Relaxed structures: Im-3m Mo(110) on Fm-3m SrO(100)

10 cells of Mo(110) on 5 of SrO(100), with [1-13] along [001]; the film is strained by −1.1% and −4.4% in the plane and +2.1% along its normal. The learned potential PET-MAD placed the film on the substrate, for up to three pairs of terminations. DFT then relaxed up to 6 Å on each side of the interface, with the rest of the substrate held and the rest of the film rigid, and the same atoms of each slab alone.

The interface (Mo60O35Sr35), relaxed in r2SCAN+rVV10:
130
Lattice="3.6408 3.6408 0 -10.9224 7.2816 0 0 0 43.2" pbc="T T F"
Sr 0 0 6.673
O -1.821 1.816 6.744
Sr -3.641 3.641 6.673
Sr 0 3.641 6.673
O -5.462 5.457 6.744
O -1.822 5.457 6.744
Sr -7.282 7.282 6.673
Sr -3.641 7.282 6.673
O -9.103 9.098 6.744
O -5.462 9.098 6.744
O -0.001 0.001 9.224
Sr -1.82 1.822 9.223
Sr 1.821 1.822 9.223
O -3.642 3.642 9.224
O -0.001 3.642 9.224
Sr -5.461 5.463 9.223
Sr -1.82 5.463 9.223
O -7.283 7.283 9.224
O -3.642 7.283 9.224
Sr -5.461 9.104 9.223
Sr 0 0 11.804
O -1.82 1.82 11.804
O 1.82 1.82 11.804
Sr -3.641 3.641 11.804
Sr 0 3.641 11.804
O -5.461 5.461 11.804
O -1.82 5.461 11.804
Sr -7.282 7.282 11.804
Sr -3.641 7.282 11.804
O -5.461 9.102 11.804
O 0 0 14.379
Sr -1.82 1.82 14.379
Sr 1.82 1.82 14.379
O -3.641 3.641 14.379
O 0 3.641 14.379
Sr -5.461 5.461 14.379
Sr -1.82 5.461 14.379
O -7.282 7.282 14.379
O -3.641 7.282 14.379
Sr -5.461 9.102 14.379
Sr 0 0 16.953
O -1.82 1.82 16.953
O 1.82 1.82 16.953
Sr -3.641 3.641 16.953
Sr 0 3.641 16.953
O -5.461 5.461 16.953
O -1.82 5.461 16.953
Sr -7.282 7.282 16.953
Sr -3.641 7.282 16.953
O -5.461 9.102 16.953
Sr -1.797 1.842 19.472
O -3.568 3.597 19.51
O 0.027 3.66 19.548
Sr -5.464 5.448 19.501
Sr -1.812 5.475 19.501
O -7.302 7.263 19.549
O -3.708 7.326 19.51
Sr -5.479 9.081 19.473
O -10.919 7.283 19.573
Sr -9.099 9.103 19.552
O -5.522 5.445 21.854
O -1.75 5.478 21.854
O -9.094 9.106 21.91
Sr -3.705 3.747 22.175
Sr 0.057 3.75 22.185
Sr -7.324 7.176 22.186
Sr -3.565 7.177 22.174
Sr -10.915 7.283 22.264
O -1.653 1.973 22.745
O -5.606 8.953 22.744
Mo -1.518 2.092 24.738
Mo -5.73 8.834 24.736
Mo 1.057 2.874 25.377
Mo -5.441 3.644 25.409
Mo -2.895 4.353 25.405
Mo -0.386 5.042 25.4
Mo -6.857 5.884 25.398
Mo -4.348 6.578 25.407
Mo -10.907 7.283 25.429
Mo -8.302 8.048 25.38
Mo 0.535 1.467 27.558
Mo -3.402 2.895 27.566
Mo -0.902 3.623 27.578
Mo 1.664 4.366 27.565
Mo -4.89 5.1 27.596
Mo -2.352 5.83 27.595
Mo -8.906 6.563 27.564
Mo -6.339 7.306 27.579
Mo -3.839 8.034 27.567
Mo -7.777 9.463 27.558
Mo 1.114 2.91 29.84
Mo -5.441 3.644 29.848
Mo -0.342 5.093 29.849
Mo -6.899 5.835 29.849
Mo -8.355 8.018 29.839
Mo -1.434 2.18 29.855
Mo -2.895 4.369 29.86
Mo -4.346 6.56 29.86
Mo -10.902 7.285 29.851
Mo -5.807 8.748 29.855
Mo 0.567 1.46 32.125
Mo -3.438 2.916 32.125
Mo -0.89 3.644 32.125
Mo 1.659 4.372 32.125
Mo -4.895 5.101 32.125
Mo -2.346 5.829 32.125
Mo -8.899 6.557 32.125
Mo -6.351 7.285 32.125
Mo -3.802 8.013 32.125
Mo -7.807 9.469 32.125
Mo -1.437 2.186 34.392
Mo 1.112 2.915 34.392
Mo -5.442 3.643 34.392
Mo -2.893 4.371 34.392
Mo -0.345 5.099 34.392
Mo -6.898 5.827 34.392
Mo -4.349 6.555 34.392
Mo -10.903 7.284 34.392
Mo -8.354 8.012 34.392
Mo -5.806 8.74 34.392
Mo 0.563 1.459 36.599
Mo -3.442 2.916 36.599
Mo -0.893 3.644 36.599
Mo 1.655 4.372 36.599
Mo -4.898 5.1 36.599
Mo -2.349 5.828 36.599
Mo -8.903 6.556 36.599
Mo -6.354 7.285 36.599
Mo -3.806 8.013 36.599
Mo -7.811 9.469 36.599

The strained slab of Im-3m Mo(110) alone (Mo60), relaxed in r2SCAN+rVV10:
60
Lattice="3.6408 3.6408 0 -10.9224 7.2816 0 0 0 25.6" pbc="T T F"
Mo -1.424 2.188 7.168
Mo 1.124 2.917 7.168
Mo -5.429 3.645 7.168
Mo -2.881 4.373 7.168
Mo -0.332 5.101 7.168
Mo -6.886 5.829 7.168
Mo -4.337 6.557 7.168
Mo -10.89 7.285 7.168
Mo -8.342 8.013 7.168
Mo -5.794 8.742 7.168
Mo 0.579 1.463 9.367
Mo -3.426 2.919 9.367
Mo -0.878 3.647 9.367
Mo 1.671 4.375 9.367
Mo -4.883 5.104 9.367
Mo -2.334 5.832 9.367
Mo -8.887 6.56 9.367
Mo -6.339 7.288 9.367
Mo -3.79 8.016 9.367
Mo -7.795 9.473 9.367
Mo -1.424 2.191 11.652
Mo 1.125 2.919 11.652
Mo -5.428 3.647 11.652
Mo -2.88 4.375 11.652
Mo -0.331 5.104 11.652
Mo -6.885 5.832 11.652
Mo -4.336 6.56 11.652
Mo -10.89 7.288 11.652
Mo -8.341 8.016 11.652
Mo -5.793 8.745 11.652
Mo 0.579 1.463 13.931
Mo -3.426 2.919 13.931
Mo -0.877 3.647 13.931
Mo 1.672 4.376 13.931
Mo -4.882 5.104 13.931
Mo -2.333 5.832 13.931
Mo -8.887 6.56 13.931
Mo -6.338 7.288 13.931
Mo -3.789 8.017 13.931
Mo -7.794 9.473 13.931
Mo -1.424 2.19 16.198
Mo 1.125 2.918 16.198
Mo -5.429 3.646 16.198
Mo -2.88 4.374 16.198
Mo -0.332 5.102 16.198
Mo -6.885 5.831 16.198
Mo -4.337 6.559 16.198
Mo -10.89 7.287 16.198
Mo -8.341 8.015 16.198
Mo -5.793 8.743 16.198
Mo 0.576 1.463 18.405
Mo -3.429 2.919 18.405
Mo -0.88 3.647 18.405
Mo 1.668 4.375 18.405
Mo -4.885 5.104 18.405
Mo -2.337 5.832 18.405
Mo -8.89 6.56 18.405
Mo -6.341 7.288 18.405
Mo -3.793 8.016 18.405
Mo -7.798 9.473 18.405
